Relaxed structures: KSbO3/NaSbO3 on SrTiO3(001)

Each layer is strained to the substrate's lattice, and an alloy is one ordered cell. In a superlattice, the layers' middles were held while the interfaces relaxed.

A superlattice of the two layers (K11Na13O72Sb24), relaxed in r2SCAN:
120
Lattice="5.524 0 0 0 5.524 0 0 -0.0023 46.7388" pbc="T T T"
Sb 5.506 0.017 0.012
Sb 2.78 2.779 0.012
O 3.968 1.221 0.176
O 4.318 3.983 0.177
O 0.143 0.002 2.002
K 5.519 2.73 2.037
O 2.618 2.764 2.002
K 2.767 5.492 2.037
O 4.145 1.375 3.938
O 4.141 4.137 3.938
Sb 2.755 2.754 3.994
Sb 0.007 5.516 3.994
O 1.388 1.367 4.058
O 1.373 4.128 4.058
O 2.801 2.758 5.984
K 5.523 2.758 5.981
K 2.763 5.52 5.981
O 5.485 5.52 5.984
Sb 0 -0.001 7.974
O 4.07 1.308 7.978
O 1.308 1.453 7.971
Sb 2.762 2.761 7.974
O 4.216 4.07 7.978
O 1.454 4.215 7.971
O 0.005 -0.001 9.968
K 2.762 -0.001 9.968
K 0 2.761 9.968
O 2.757 2.761 9.968
O 1.454 1.307 11.965
O 4.216 1.452 11.958
Sb 2.762 2.761 11.961
O 1.308 4.069 11.965
O 4.07 4.214 11.958
Sb 0 5.523 11.961
K 0 2.761 13.955
O 2.767 2.761 13.955
K 2.762 5.523 13.955
O 5.519 5.523 13.955
Sb 0.004 0 15.943
O 1.322 1.439 15.917
Sb 2.757 2.762 15.942
O 1.439 4.201 15.91
O 4.088 1.327 15.974
O 4.196 4.089 15.97
K 2.764 0.005 17.927
K 0.001 2.776 17.913
O 2.677 2.765 17.933
O 0.08 5.511 17.933
O 4.257 1.488 19.784
Sb 5.514 -0.001 19.923
Sb 2.772 2.755 19.92
O 4.023 4.255 19.867
O 1.298 4.054 20.028
O 1.511 1.24 20.063
Na 2.797 0.071 21.84
O 5.215 0.018 21.89
O 2.962 2.647 21.882
K 0.006 2.783 21.859
O 1.642 4.37 23.524
O 1.21 1.556 23.687
Sb 2.766 2.752 23.842
Sb 0.037 5.507 23.84
O 3.967 1.179 24.115
O 4.373 3.928 24.101
Na 2.803 5.357 25.72
O 0.463 0.041 25.761
Na 5.512 2.579 25.75
O 2.328 2.91 25.755
O 3.932 1.165 27.306
O 4.373 3.918 27.335
Sb 2.774 2.758 27.663
Sb 0.002 5.511 27.664
O 1.169 1.581 27.976
O 1.601 4.338 28.019
Na 2.719 0.185 29.568
O 3.257 2.627 29.569
Na 0.049 2.94 29.558
O 5.032 5.409 29.568
O 1.167 1.583 31.126
O 1.595 4.345 31.126
Sb 2.762 2.76 31.471
Sb 0 5.522 31.471
O 3.929 1.175 31.816
O 4.357 3.937 31.816
O 0.491 0.115 33.38
Na 5.479 2.573 33.38
O 2.271 2.877 33.38
Na 2.807 5.335 33.38
O 3.929 1.175 34.943
O 4.357 3.937 34.943
Sb 2.762 2.76 35.288
Sb 0 5.522 35.288
O 1.167 1.583 35.633
O 1.595 4.345 35.633
Na 2.717 0.185 37.197
O 3.253 2.642 37.197
Na 0.045 2.947 37.197
O 5.033 5.404 37.197
O 1.168 1.588 38.756
O 1.594 4.35 38.756
Sb 0 0.004 39.101
Sb 2.762 2.766 39.101
O 3.93 1.182 39.45
O 4.356 3.944 39.45
O 0.49 0.127 41.005
Na 5.478 2.584 41.015
O 2.272 2.889 41.005
Na 2.808 5.346 41.015
O 3.921 1.181 42.592
O 4.365 3.943 42.593
Sb 0.009 0.012 42.912
Sb 2.753 2.774 42.912
O 1.151 1.615 43.247
O 1.611 4.377 43.248
O 3.174 2.678 44.824
O 5.112 5.44 44.824
Na 2.753 0.164 44.851
Na 0.009 2.926 44.851
O 1.206 1.565 46.52
O 1.556 4.327 46.52
